Relaxed structures from a DFT study of these cases:
- RuO4 adsorbed on a full inhibitor layer of pyridine (bound by pyridine → C5H4N* + ½ H2; 4.7 per nm²) on bare Cu(111)
- the reaction [C5H3N]H* + RuO4 → [C5H3N]ORuO2(OH)* at a full inhibitor layer of pyridine (bound by pyridine → C5H4N* + ½ H2; 4.7 per nm²) on bare Cu(111)
- RuO4 adsorbed on a full inhibitor layer of pyridine (bound by pyridine → C5H4N* + ½ H2; 4.7 per nm²), less one molecule per cell, on bare Cu(111)
- the reaction RuO4 → RuO3* + O* at a full inhibitor layer of pyridine (bound by pyridine → C5H4N* + ½ H2; 4.7 per nm²), less one molecule per cell, on bare Cu(111)

They can include metastable forms and reference structures, such as a clean host or a free molecule. Learned potentials proposed many of the starting structures, and made any amorphous part.

A slab (C35Cu108H28N7O4Ru), relaxed in r2SCAN+rVV10 with the first 54 atoms held:
183
Lattice="13.0813 0 0 -6.5407 11.3288 0 0 0 27.5" pbc="T T F"
Cu 2.907 0 6
Cu 7.267 0 6
Cu 11.628 0 6
Cu 0.727 1.259 6
Cu 5.087 1.259 6
Cu 9.448 1.259 6
Cu -1.454 2.518 6
Cu 2.907 2.518 6
Cu 7.267 2.518 6
Cu 0.727 3.776 6
Cu 5.087 3.776 6
Cu 9.448 3.776 6
Cu -1.454 5.035 6
Cu 2.907 5.035 6
Cu 7.267 5.035 6
Cu -3.634 6.294 6
Cu 0.727 6.294 6
Cu 5.087 6.294 6
Cu -1.454 7.553 6
Cu 2.907 7.553 6
Cu 7.267 7.553 6
Cu -3.634 8.811 6
Cu 0.727 8.811 6
Cu 5.087 8.811 6
Cu -5.814 10.07 6
Cu -1.453 10.07 6
Cu 2.907 10.07 6
Cu 1.454 0 8.055
Cu 5.814 0 8.055
Cu 10.174 0 8.055
Cu -0.727 1.259 8.055
Cu 3.634 1.259 8.055
Cu 7.994 1.259 8.055
Cu 1.454 2.518 8.055
Cu 5.814 2.518 8.055
Cu 10.174 2.518 8.055
Cu -0.727 3.776 8.055
Cu 3.634 3.776 8.055
Cu 7.994 3.776 8.055
Cu -2.907 5.035 8.055
Cu 1.454 5.035 8.055
Cu 5.814 5.035 8.055
Cu -0.727 6.294 8.055
Cu 3.634 6.294 8.055
Cu 7.994 6.294 8.055
Cu -2.907 7.553 8.055
Cu 1.454 7.553 8.055
Cu 5.814 7.553 8.055
Cu -5.087 8.811 8.055
Cu -0.727 8.811 8.055
Cu 3.634 8.811 8.055
Cu -2.907 10.07 8.055
Cu 1.454 10.07 8.055
Cu 5.814 10.07 8.055
Cu 8.699 7.537 10.043
Cu -0.004 0.018 10.08
Cu 2.196 1.229 10.116
Cu 6.508 1.243 10.055
Cu 10.91 1.288 10.143
Cu 0.016 2.521 10.131
Cu 4.355 2.508 10.127
Cu 8.717 2.482 10.08
Cu 2.184 3.781 10.128
Cu 6.504 3.789 10.137
Cu 10.888 3.786 10.139
Cu 4.359 5.021 10.092
Cu 8.684 4.993 10.112
Cu -2.195 6.242 10.08
Cu 2.157 6.29 10.122
Cu 6.516 6.279 10.142
Cu -0.009 7.514 10.086
Cu 4.36 7.565 10.136
Cu -2.17 8.793 10.111
Cu 2.168 8.809 10.065
Cu 6.521 8.791 10.111
Cu -4.368 10.076 10.096
Cu -0.023 10.069 10.078
Cu 4.387 10.067 10.092
Cu -2.198 11.303 10.133
Cu 2.199 11.326 10.074
Cu -0.02 5.016 10.219
Cu 7.247 0.032 12.035
Cu 7.211 2.491 12.04
Cu 9.374 6.27 12.039
Cu -3.663 8.763 12.05
Cu 0.679 8.781 12.034
Cu 2.962 10.084 12.043
Cu 11.664 0.071 12.127
Cu 2.921 2.461 12.126
Cu 9.328 3.696 12.123
Cu 2.954 5.115 12.149
Cu -1.553 7.442 12.092
Cu 2.862 7.615 12.139
Cu 7.277 7.567 12.145
Cu -5.806 10.057 12.065
Cu 0.764 1.2 12.153
Cu 5.087 1.242 12.162
Cu 9.449 1.222 12.2
Cu -1.366 2.609 12.182
Cu 5.075 3.693 12.235
Cu 0.831 3.828 12.236
Cu 7.222 4.962 12.244
Cu 0.776 6.299 12.239
Cu 5.035 6.312 12.169
Cu -1.448 9.993 12.213
Cu 5.138 8.797 12.259
Cu -3.644 11.206 12.266
Cu -1.562 5.008 12.458
O 8.316 0.272 13.647
O 2.554 8.956 13.612
O -0.13 9.408 13.708
C 4.13 5.516 13.83
C 1.281 1.776 13.921
C -1.247 6.531 13.863
C 4.889 0.59 13.966
N 1.464 3.121 14.038
N 9.859 3.09 13.968
C -1.983 3.669 13.975
C 7.542 7.003 13.965
C 5.118 10.867 13.971
N 4.627 4.272 14.12
N 7.445 5.654 14.135
N 0.093 6.564 14.113
N -2.669 11.02 14.068
N 5.233 9.534 14.164
H -3.196 6.753 14.718
H 3.418 7.349 14.669
Ru 1.371 10.026 14.652
H 11.473 1.431 14.928
H 8.351 2.11 14.95
C 3.81 6.364 14.898
C -2.135 6.812 14.91
H 6.545 1.465 14.998
H 7.754 8.871 14.965
H -5.368 11.257 14.999
C 11.496 0.368 15.083
C 5.705 0.789 15.091
C 1.336 0.995 15.083
C 9.277 2.65 15.09
C 7.741 7.799 15.098
H -3.606 9.539 15.146
C 1.729 3.68 15.225
C -1.383 3.866 15.231
H 1.883 4.75 15.218
C -2.847 10.307 15.188
H -0.432 4.369 15.282
C 0.547 6.924 15.317
C 4.764 3.872 15.382
H 7.408 4.042 15.403
C 7.54 5.112 15.351
H 1.619 6.986 15.429
C 5.189 9.026 15.399
H 5.099 2.857 15.531
H 5.321 7.962 15.478
C 4.014 5.972 16.216
C -1.668 7.139 16.169
C 5.459 0.13 16.285
C 1.564 1.572 16.319
C 9.842 2.837 16.337
O 1.586 9.987 16.329
C -2.104 10.519 16.331
C 1.776 2.944 16.393
C -2.009 3.482 16.403
C -0.297 7.214 16.378
C 7.868 7.24 16.361
C 4.881 11.174 16.361
C 4.491 4.697 16.465
C 7.777 5.861 16.493
C 5.008 9.802 16.528
H 3.79 6.657 17.029
H -2.367 7.341 16.975
H 6.092 0.302 17.148
H 11.279 0.499 17.214
H 1.582 0.959 17.214
H 9.331 2.474 17.221
H 8.022 7.873 17.23
H -2.295 9.933 17.221
H 1.974 3.442 17.334
H 0.128 7.522 17.325
H -1.53 3.671 17.359
H 4.65 4.329 17.472
H 7.866 5.369 17.453
H 4.958 9.334 17.504

A slab (C35Cu108H28N7O4Ru), relaxed in r2SCAN+rVV10 with the first 54 atoms held:
183
Lattice="13.0813 0 0 -6.5407 11.3288 0 0 0 27.5" pbc="T T F"
Cu 2.907 0 6
Cu 7.267 0 6
Cu 11.628 0 6
Cu 0.727 1.259 6
Cu 5.087 1.259 6
Cu 9.448 1.259 6
Cu -1.454 2.518 6
Cu 2.907 2.518 6
Cu 7.267 2.518 6
Cu 0.727 3.776 6
Cu 5.087 3.776 6
Cu 9.448 3.776 6
Cu -1.454 5.035 6
Cu 2.907 5.035 6
Cu 7.267 5.035 6
Cu -3.634 6.294 6
Cu 0.727 6.294 6
Cu 5.087 6.294 6
Cu -1.454 7.553 6
Cu 2.907 7.553 6
Cu 7.267 7.553 6
Cu -3.634 8.811 6
Cu 0.727 8.811 6
Cu 5.087 8.811 6
Cu -5.814 10.07 6
Cu -1.453 10.07 6
Cu 2.907 10.07 6
Cu 1.454 0 8.055
Cu 5.814 0 8.055
Cu 10.174 0 8.055
Cu -0.727 1.259 8.055
Cu 3.634 1.259 8.055
Cu 7.994 1.259 8.055
Cu 1.454 2.518 8.055
Cu 5.814 2.518 8.055
Cu 10.174 2.518 8.055
Cu -0.727 3.776 8.055
Cu 3.634 3.776 8.055
Cu 7.994 3.776 8.055
Cu -2.907 5.035 8.055
Cu 1.454 5.035 8.055
Cu 5.814 5.035 8.055
Cu -0.727 6.294 8.055
Cu 3.634 6.294 8.055
Cu 7.994 6.294 8.055
Cu -2.907 7.553 8.055
Cu 1.454 7.553 8.055
Cu 5.814 7.553 8.055
Cu -5.087 8.811 8.055
Cu -0.727 8.811 8.055
Cu 3.634 8.811 8.055
Cu -2.907 10.07 8.055
Cu 1.454 10.07 8.055
Cu 5.814 10.07 8.055
Cu 2.182 1.253 10.04
Cu -0.006 0.036 10.115
Cu 8.693 0.011 10.075
Cu 6.533 1.235 10.08
Cu 10.917 1.263 10.129
Cu 0.011 2.534 10.137
Cu 4.377 2.494 10.142
Cu 8.733 2.506 10.078
Cu 2.18 3.773 10.139
Cu 6.525 3.801 10.149
Cu 4.361 5.001 10.092
Cu 8.702 5.002 10.144
Cu -2.216 6.251 10.104
Cu 2.167 6.278 10.11
Cu -0.015 7.533 10.092
Cu 4.373 7.533 10.097
Cu 8.677 7.523 10.068
Cu -2.182 8.78 10.083
Cu 2.167 8.793 10.054
Cu 6.549 8.776 10.138
Cu -4.393 10.066 10.054
Cu -0.023 10.06 10.113
Cu 4.396 10.064 10.082
Cu -2.168 11.315 10.088
Cu -2.181 3.779 10.156
Cu -0.009 5.018 10.173
Cu 6.533 6.28 10.223
Cu 7.254 2.486 12.039
Cu -3.707 8.802 12.009
Cu 2.906 10.076 11.956
Cu -3.625 11.287 12.019
Cu 9.4 1.262 12.119
Cu 2.946 2.408 12.113
Cu 9.386 6.336 12.128
Cu -1.514 7.499 12.097
Cu 2.884 7.562 12.097
Cu 0.673 8.796 12.104
Cu -5.779 10.15 12.114
Cu 7.207 0.028 12.205
Cu 11.698 0.022 12.218
Cu 5.118 1.184 12.21
Cu 0.825 1.284 12.174
Cu -1.333 2.543 12.183
Cu 5.094 3.639 12.226
Cu 9.383 3.746 12.151
Cu 0.769 3.889 12.25
Cu 2.925 5.075 12.152
Cu 5.013 6.217 12.19
Cu 0.774 6.372 12.168
Cu 5.11 8.774 12.154
Cu -1.58 9.923 12.162
Cu 7.208 4.95 12.35
Cu -1.511 5.054 12.271
Cu 7.23 7.52 12.365
O 10.146 0.064 13.509
O 3.589 8.705 13.515
O 1.289 9.991 13.525
C 1.856 2.035 13.807
C 5.617 0.335 13.926
C 4.103 5.397 13.864
C 8.519 6.664 13.876
C 6.6 9.822 13.872
C 11.09 2.674 14
N 9.777 3.02 13.956
C -1.058 5.861 14.007
N 0.086 6.609 14.021
N 6.386 8.487 14.023
N 1.371 3.289 14.087
N 4.604 4.143 14.1
N -1.465 10.423 14.073
N 7.767 5.605 14.291
H -3.533 8.441 14.484
Ru 2.823 10.062 14.63
H 2.665 0.236 14.67
H -0.065 0.384 14.829
H 7.958 3.173 14.849
H 3.273 7.124 14.797
C -4.052 7.557 14.839
C 2.272 1.226 14.88
H 6.802 1.815 14.896
C 6.3 0.871 15.026
C 8.987 2.908 15.028
C 3.64 6.127 14.972
H 1.421 7.812 15.033
C 6.341 10.657 14.962
C 0.566 7.155 15.144
C 11.611 2.316 15.247
C -1.684 5.621 15.24
H 5.78 6.932 15.203
C 5.935 7.994 15.181
H -1.76 8.738 15.223
C -1.367 9.747 15.221
H -0.424 2.088 15.334
C 4.651 3.636 15.331
C 1.291 3.73 15.342
H -2.598 5.045 15.267
H 4.99 2.614 15.417
H 0.922 4.734 15.481
C 7.57 5.407 15.602
H 6.926 4.581 15.877
C 6.375 0.2 16.235
C 2.137 1.662 16.19
C -4.236 7.336 16.187
C 5.883 10.152 16.166
C 9.452 2.506 16.262
C 3.754 5.634 16.263
C 5.676 8.782 16.281
O 2.715 10.057 16.316
C -0.758 10.277 16.344
C 10.811 2.232 16.373
C 1.637 2.936 16.428
C -1.145 6.108 16.422
C -0.007 6.908 16.379
C 4.275 4.364 16.451
C 8.113 6.219 16.584
H -3.826 8.024 16.92
H 2.426 1.014 17.012
H 5.658 10.818 16.991
H 6.925 0.623 17.068
H 8.777 2.421 17.104
H 3.424 6.236 17.104
H 5.292 8.337 17.189
H 11.237 1.936 17.326
H 0.427 7.346 17.269
H -0.695 9.695 17.253
H 1.524 3.326 17.431
H 4.359 3.915 17.433
H -1.627 5.883 17.368
H 7.923 6.001 17.627

A slab (C35Cu108H28N7O4Ru), relaxed in r2SCAN+rVV10 with the first 54 atoms held:
183
Lattice="13.0813 0 0 -6.5407 11.3288 0 0 0 27.5" pbc="T T F"
Cu 2.907 0 6
Cu 7.267 0 6
Cu 11.628 0 6
Cu 0.727 1.259 6
Cu 5.087 1.259 6
Cu 9.448 1.259 6
Cu -1.454 2.518 6
Cu 2.907 2.518 6
Cu 7.267 2.518 6
Cu 0.727 3.776 6
Cu 5.087 3.776 6
Cu 9.448 3.776 6
Cu -1.454 5.035 6
Cu 2.907 5.035 6
Cu 7.267 5.035 6
Cu -3.634 6.294 6
Cu 0.727 6.294 6
Cu 5.087 6.294 6
Cu -1.454 7.553 6
Cu 2.907 7.553 6
Cu 7.267 7.553 6
Cu -3.634 8.811 6
Cu 0.727 8.811 6
Cu 5.087 8.811 6
Cu -5.814 10.07 6
Cu -1.453 10.07 6
Cu 2.907 10.07 6
Cu 1.454 0 8.055
Cu 5.814 0 8.055
Cu 10.174 0 8.055
Cu -0.727 1.259 8.055
Cu 3.634 1.259 8.055
Cu 7.994 1.259 8.055
Cu 1.454 2.518 8.055
Cu 5.814 2.518 8.055
Cu 10.174 2.518 8.055
Cu -0.727 3.776 8.055
Cu 3.634 3.776 8.055
Cu 7.994 3.776 8.055
Cu -2.907 5.035 8.055
Cu 1.454 5.035 8.055
Cu 5.814 5.035 8.055
Cu -0.727 6.294 8.055
Cu 3.634 6.294 8.055
Cu 7.994 6.294 8.055
Cu -2.907 7.553 8.055
Cu 1.454 7.553 8.055
Cu 5.814 7.553 8.055
Cu -5.087 8.811 8.055
Cu -0.727 8.811 8.055
Cu 3.634 8.811 8.055
Cu -2.907 10.07 8.055
Cu 1.454 10.07 8.055
Cu 5.814 10.07 8.055
Cu 6.531 1.231 10.049
Cu 2.148 1.237 10.066
Cu 10.908 1.262 10.093
Cu 4.347 2.513 10.12
Cu 8.725 2.514 10.068
Cu -2.189 3.79 10.094
Cu 2.161 3.763 10.118
Cu 6.507 3.795 10.123
Cu 4.361 5.021 10.085
Cu 8.711 5.017 10.146
Cu 2.181 6.286 10.096
Cu 6.539 6.275 10.126
Cu -0.011 7.529 10.11
Cu 4.367 7.545 10.087
Cu 8.731 7.519 10.055
Cu -2.157 8.803 10.14
Cu 2.159 8.785 10.074
Cu 6.543 8.778 10.144
Cu -4.406 10.037 10.078
Cu 4.387 10.084 10.087
Cu -2.18 11.307 10.092
Cu 2.138 11.325 10.072
Cu 0.027 2.515 10.16
Cu -0.012 5.013 10.197
Cu -2.177 6.283 10.158
Cu -0.031 10.056 10.151
Cu -6.533 11.325 10.163
Cu 7.237 2.489 12.005
Cu 2.896 10.071 11.968
Cu -3.665 11.262 12.012
Cu 5.1 1.253 12.091
Cu 9.384 1.253 12.082
Cu 2.886 2.39 12.097
Cu -1.429 2.585 12.08
Cu 9.394 3.676 12.14
Cu 2.931 5.022 12.072
Cu 0.822 6.279 12.14
Cu 5.088 6.306 12.128
Cu 2.926 7.534 12.13
Cu -3.644 8.799 12.05
Cu 0.676 8.801 12.129
Cu 5.133 8.815 12.143
Cu 7.186 0.04 12.243
Cu 11.652 0.106 12.209
Cu 5.025 3.703 12.225
Cu 7.233 4.916 12.228
Cu -3.632 6.336 12.167
Cu 7.316 7.5 12.164
Cu -1.472 7.567 12.227
Cu 7.299 9.967 12.221
Cu 0.746 3.833 12.327
Cu -1.494 5.054 12.295
Cu 0.73 1.243 12.359
Cu -1.579 10.043 12.355
O 10.054 0.136 13.526
O 3.701 8.763 13.504
O 1.298 9.974 13.567
C 5.927 0.695 13.814
C 8.238 6.749 13.814
C 12.866 0.351 13.921
C 2.005 2.089 13.861
N 10.117 3.383 13.992
C 4.78 5.766 13.961
N 0.608 6.927 13.974
C -0.638 7.479 13.981
C -2.03 4.377 14.058
N 4.709 4.41 14.084
N 7.743 5.503 14.094
N 6.671 10.374 14.075
N 1.449 3.287 14.215
N -1.366 10.984 14.271
H 7.171 2.347 14.357
H 2.842 0.253 14.579
Ru 2.85 10.065 14.641
C 6.614 1.497 14.74
H -4.04 8.539 14.662
C 2.439 1.213 14.874
H 9.05 1.875 14.904
H -0.941 2.098 14.925
H 2.368 6.47 14.936
C 8.684 7.537 14.884
C 12.38 1.052 15.037
H 4.776 7.618 15.032
C 9.707 2.715 15.08
C 4.755 6.542 15.129
C 1.383 6.902 15.063
C -1.126 7.921 15.212
H -2.139 8.278 15.249
C 6.488 9.746 15.244
H 4.465 2.755 15.279
C 4.567 3.83 15.281
C -1.575 4.731 15.338
C 7.695 5.048 15.341
H 6.72 8.691 15.26
H -0.854 5.523 15.438
C 1.351 3.619 15.506
H 7.273 4.061 15.482
C -1.514 10.813 15.587
H 0.939 4.592 15.724
H -2.227 10.064 15.904
C 6.568 1.229 16.095
C 2.302 1.543 16.208
C 8.636 7.067 16.188
C 12.231 0.423 16.254
C 0.951 7.395 16.282
O 2.823 10.091 16.326
C 10.138 3.045 16.35
C 8.131 5.797 16.425
C 4.665 5.943 16.376
C -0.345 7.894 16.356
C 6.009 10.399 16.362
C 5.719 0.22 16.535
C 1.749 2.777 16.534
C -2.036 4.089 16.476
C 4.55 4.559 16.457
H 7.142 1.822 16.8
H 2.617 0.852 16.983
H -4.102 7.687 17.011
H 11.85 0.966 17.11
H 1.618 7.396 17.133
H 9.782 2.48 17.203
H 4.666 6.552 17.275
H -0.733 8.271 17.297
H 5.853 9.851 17.282
H 4.443 4.047 17.405
H 8.07 5.385 17.424
H -1.672 4.392 17.454
H 5.594 0.001 17.588
H 1.627 3.096 17.562

A slab (C35Cu108H28N7), relaxed in r2SCAN+rVV10 with the first 54 atoms held:
178
Lattice="13.0813 0 0 -6.5407 11.3288 0 0 0 25" pbc="T T F"
Cu 2.907 0 6
Cu 7.267 0 6
Cu 11.628 0 6
Cu 0.727 1.259 6
Cu 5.087 1.259 6
Cu 9.448 1.259 6
Cu -1.454 2.518 6
Cu 2.907 2.518 6
Cu 7.267 2.518 6
Cu 0.727 3.776 6
Cu 5.087 3.776 6
Cu 9.448 3.776 6
Cu -1.454 5.035 6
Cu 2.907 5.035 6
Cu 7.267 5.035 6
Cu -3.634 6.294 6
Cu 0.727 6.294 6
Cu 5.087 6.294 6
Cu -1.454 7.553 6
Cu 2.907 7.553 6
Cu 7.267 7.553 6
Cu -3.634 8.811 6
Cu 0.727 8.811 6
Cu 5.087 8.811 6
Cu -5.814 10.07 6
Cu -1.453 10.07 6
Cu 2.907 10.07 6
Cu 1.454 0 8.056
Cu 5.814 0 8.056
Cu 10.174 0 8.056
Cu -0.727 1.259 8.056
Cu 3.634 1.259 8.056
Cu 7.994 1.259 8.056
Cu 1.454 2.518 8.056
Cu 5.814 2.518 8.056
Cu 10.174 2.518 8.056
Cu -0.727 3.776 8.056
Cu 3.634 3.776 8.056
Cu 7.994 3.776 8.056
Cu -2.907 5.035 8.056
Cu 1.454 5.035 8.056
Cu 5.814 5.035 8.056
Cu -0.727 6.294 8.056
Cu 3.634 6.294 8.056
Cu 7.994 6.294 8.056
Cu -2.907 7.553 8.056
Cu 1.454 7.553 8.056
Cu 5.814 7.553 8.056
Cu -5.087 8.811 8.056
Cu -0.727 8.811 8.056
Cu 3.634 8.811 8.056
Cu -2.907 10.07 8.056
Cu 1.454 10.07 8.056
Cu 5.814 10.07 8.056
Cu 6.529 1.24 10.042
Cu 2.144 1.234 10.071
Cu 10.907 1.264 10.064
Cu 4.349 2.506 10.144
Cu 8.716 2.517 10.063
Cu -2.188 3.794 10.098
Cu 2.167 3.758 10.127
Cu 6.509 3.791 10.131
Cu 4.367 5.022 10.089
Cu 2.181 6.277 10.086
Cu 6.542 6.274 10.126
Cu 0.005 7.526 10.099
Cu 4.366 7.546 10.054
Cu 8.737 7.519 10.057
Cu -2.151 8.803 10.13
Cu 2.16 8.8 10.089
Cu 6.551 8.777 10.122
Cu -4.398 10.036 10.083
Cu 4.361 10.09 10.086
Cu -6.527 11.311 10.135
Cu -2.172 11.307 10.101
Cu 2.136 11.315 10.089
Cu 0.024 2.514 10.152
Cu -0.011 5.012 10.201
Cu 8.718 5.017 10.158
Cu -2.165 6.295 10.163
Cu -0.03 10.06 10.155
Cu 9.426 1.193 12.048
Cu 7.243 2.479 12.015
Cu -3.646 11.25 12.025
Cu 11.593 0.058 12.133
Cu 5.122 1.236 12.127
Cu 2.874 2.367 12.12
Cu -1.463 2.535 12.063
Cu 9.39 3.638 12.147
Cu 2.928 5.023 12.073
Cu 0.842 6.275 12.14
Cu 5.066 6.387 12.112
Cu 2.936 7.603 12.08
Cu -3.61 8.805 12.055
Cu 5.07 8.845 12.067
Cu 0.742 8.853 12.142
Cu 2.897 10.074 12.118
Cu 7.257 0.016 12.225
Cu 5.014 3.712 12.239
Cu 7.218 4.92 12.228
Cu -3.605 6.344 12.177
Cu 7.333 7.504 12.151
Cu -1.41 7.594 12.216
Cu 7.295 9.945 12.21
Cu 0.692 1.191 12.331
Cu 0.717 3.811 12.311
Cu -1.498 5.055 12.284
Cu -1.512 10.053 12.365
C 6.146 0.624 13.837
C 1.919 2.024 13.848
C 8.264 6.758 13.806
C 12.682 0.266 13.852
C 4.694 5.878 13.924
C -0.5 7.629 13.942
N 10.079 3.476 14.014
N 0.669 6.924 13.984
C -2.106 4.507 14.066
N 4.596 4.521 14.063
N 7.692 5.545 14.087
N 6.586 10.315 14.053
N 1.325 3.21 14.193
H 7.278 2.369 14.345
N -1.241 10.991 14.316
H 2.774 0.205 14.585
C 6.675 1.561 14.748
H -3.91 8.5 14.652
H 11.903 2.004 14.823
C 2.338 1.154 14.873
H 9.085 1.929 14.944
C -4.334 7.525 14.877
C 12.174 0.969 14.956
H 2.279 6.196 15.029
H 4.692 7.751 14.968
C 9.699 2.805 15.11
C 4.648 6.674 15.08
C 1.37 6.774 15.112
C -0.986 8.118 15.16
H -1.952 8.589 15.154
C 6.458 9.721 15.242
H 4.279 2.89 15.277
C 4.405 3.964 15.266
C -1.686 4.909 15.344
C 7.586 5.111 15.34
H 6.795 8.696 15.303
H -1.006 5.737 15.435
C 1.169 3.53 15.48
H 7.103 4.153 15.478
C -1.566 10.986 15.612
H 0.709 4.484 15.685
H -2.321 10.273 15.926
C 6.425 1.479 16.104
C 12.048 0.362 16.192
C 2.152 1.477 16.204
C 8.648 7.073 16.184
C 4.532 6.095 16.334
C 0.953 7.317 16.315
C -0.267 7.99 16.337
C 5.911 10.368 16.338
C 10.108 3.172 16.378
C 4.382 4.714 16.431
C 8.047 5.845 16.424
C 1.557 2.695 16.518
C -2.122 4.265 16.49
C 5.535 0.508 16.551
H 6.877 2.183 16.796
H 2.459 0.792 16.988
H 11.641 0.915 17.032
H -4.058 7.676 17.006
H 9.772 2.609 17.241
H 4.532 6.713 17.227
H 1.558 7.19 17.205
H -0.652 8.403 17.264
H 5.816 9.841 17.28
H 4.246 4.218 17.385
H 7.941 5.449 17.427
H 1.393 3.002 17.544
H -1.785 4.605 17.465
H 5.254 0.425 17.594

A slab (C35Cu108H28N7O4Ru), relaxed in r2SCAN+rVV10 with the first 54 atoms held:
183
Lattice="13.0813 0 0 -6.5407 11.3288 0 0 0 27.5" pbc="T T F"
Cu 2.907 0 6
Cu 7.267 0 6
Cu 11.628 0 6
Cu 0.727 1.259 6
Cu 5.087 1.259 6
Cu 9.448 1.259 6
Cu -1.454 2.518 6
Cu 2.907 2.518 6
Cu 7.267 2.518 6
Cu 0.727 3.776 6
Cu 5.087 3.776 6
Cu 9.448 3.776 6
Cu -1.454 5.035 6
Cu 2.907 5.035 6
Cu 7.267 5.035 6
Cu -3.634 6.294 6
Cu 0.727 6.294 6
Cu 5.087 6.294 6
Cu -1.454 7.553 6
Cu 2.907 7.553 6
Cu 7.267 7.553 6
Cu -3.634 8.811 6
Cu 0.727 8.811 6
Cu 5.087 8.811 6
Cu -5.814 10.07 6
Cu -1.453 10.07 6
Cu 2.907 10.07 6
Cu 1.454 0 8.055
Cu 5.814 0 8.055
Cu 10.174 0 8.055
Cu -0.727 1.259 8.055
Cu 3.634 1.259 8.055
Cu 7.994 1.259 8.055
Cu 1.454 2.518 8.055
Cu 5.814 2.518 8.055
Cu 10.174 2.518 8.055
Cu -0.727 3.776 8.055
Cu 3.634 3.776 8.055
Cu 7.994 3.776 8.055
Cu -2.907 5.035 8.055
Cu 1.454 5.035 8.055
Cu 5.814 5.035 8.055
Cu -0.727 6.294 8.055
Cu 3.634 6.294 8.055
Cu 7.994 6.294 8.055
Cu -2.907 7.553 8.055
Cu 1.454 7.553 8.055
Cu 5.814 7.553 8.055
Cu -5.087 8.811 8.055
Cu -0.727 8.811 8.055
Cu 3.634 8.811 8.055
Cu -2.907 10.07 8.055
Cu 1.454 10.07 8.055
Cu 5.814 10.07 8.055
Cu 2.172 1.248 10.043
Cu 8.703 7.523 10.048
Cu 0.003 0.016 10.095
Cu 8.706 0.006 10.119
Cu 6.548 1.244 10.052
Cu 10.906 1.246 10.141
Cu 4.367 2.491 10.14
Cu 8.745 2.51 10.11
Cu 2.177 3.761 10.136
Cu 6.522 3.777 10.131
Cu 10.895 3.77 10.081
Cu 0.002 5.008 10.123
Cu 4.354 4.998 10.09
Cu -2.211 6.297 10.109
Cu 2.148 6.275 10.082
Cu 4.375 7.549 10.089
Cu -0.008 7.554 10.094
Cu -2.172 8.785 10.124
Cu 2.166 8.806 10.063
Cu 6.537 8.789 10.139
Cu -4.399 10.05 10.077
Cu -0.014 10.053 10.142
Cu 4.389 10.059 10.098
Cu -2.164 11.309 10.087
Cu -0.014 2.517 10.171
Cu 8.719 5.005 10.158
Cu 6.519 6.265 10.151
Cu 7.294 2.489 12.045
Cu 2.886 7.56 12.035
Cu -3.641 11.274 12.026
Cu 5.157 1.213 12.15
Cu 2.937 2.403 12.117
Cu -1.485 5.063 12.085
Cu 2.872 5.098 12.122
Cu -3.692 8.809 12.052
Cu 0.819 8.858 12.144
Cu 2.943 10.048 12.054
Cu 7.236 0.008 12.194
Cu 11.692 0.033 12.16
Cu 9.407 1.15 12.164
Cu 0.793 1.275 12.173
Cu -1.463 2.592 12.21
Cu 5.075 3.664 12.233
Cu 9.522 3.78 12.25
Cu 7.246 4.908 12.21
Cu -3.658 6.35 12.179
Cu 0.671 6.312 12.153
Cu 5.02 6.254 12.157
Cu -1.469 7.5 12.212
Cu 7.288 7.537 12.158
Cu 5.072 8.712 12.196
Cu -1.557 9.961 12.193
Cu -5.816 10.11 12.166
Cu 0.703 3.871 12.264
C 6.044 0.368 13.842
C 1.851 2.055 13.794
C 4.044 5.531 13.789
C 8.144 6.771 13.825
C 10.398 2.848 13.934
C -0.523 7.44 13.939
C 5.734 10.634 13.889
N 9.691 1.677 14.021
N 0.551 8.279 14.007
N 5.526 9.29 14.044
N 1.241 3.245 14.096
N 4.547 4.288 14.073
N 7.646 5.517 14.06
N -1.306 10.613 14.057
H 2.8 0.315 14.613
H 3.107 7.267 14.622
H -4.177 8.549 14.749
C 2.322 1.26 14.849
H 7.108 1.953 14.808
C 3.524 6.292 14.848
H -0.41 1.133 14.936
C 8.527 7.547 14.931
C 12.529 0.065 15.036
C 6.472 1.09 14.966
H 8.929 0.139 15.149
C 10.967 3.364 15.109
H -1.502 4.255 15.056
H -1.925 6.32 15.126
C -1.044 6.951 15.147
H 1.98 9.272 15.105
C 9.499 1.061 15.188
C 1.12 8.611 15.171
C 5.621 8.704 15.24
C 4.554 3.825 15.324
C 7.539 5.032 15.297
H 5.505 7.628 15.258
H -2.336 9.388 15.345
C -1.697 10.26 15.279
C 1.094 3.641 15.361
H 7.162 4.021 15.386
H 4.921 2.816 15.457
H 0.641 4.613 15.527
C 6.1 0.71 16.249
C 2.145 1.653 16.166
C 3.561 5.83 16.154
C 8.396 7.059 16.222
C 10.844 2.673 16.334
C 6.027 10.803 16.291
C 10.014 1.54 16.37
C 1.515 2.86 16.431
C 4.101 4.574 16.399
C 7.883 5.779 16.413
C -0.485 7.317 16.362
C 0.634 8.146 16.378
C 5.856 9.429 16.397
C -1.281 10.945 16.414
H 2.497 1.025 16.978
H 10.102 4.757 16.966
H 3.154 6.425 16.965
H 6.456 1.266 17.11
H -4.386 7.655 17.076
H 12.734 0.086 17.172
H 9.887 1 17.3
H -0.92 6.958 17.284
H 1.104 8.438 17.309
O -1.502 2.903 17.418
H 1.358 3.229 17.435
H 4.133 4.158 17.398
H 7.778 5.36 17.405
H 5.909 8.919 17.351
H -1.597 10.612 17.394
O -2.597 5.333 17.646
O 0.307 5.089 18.241
Ru -1.236 4.417 18.609
O -1.691 4.116 20.208
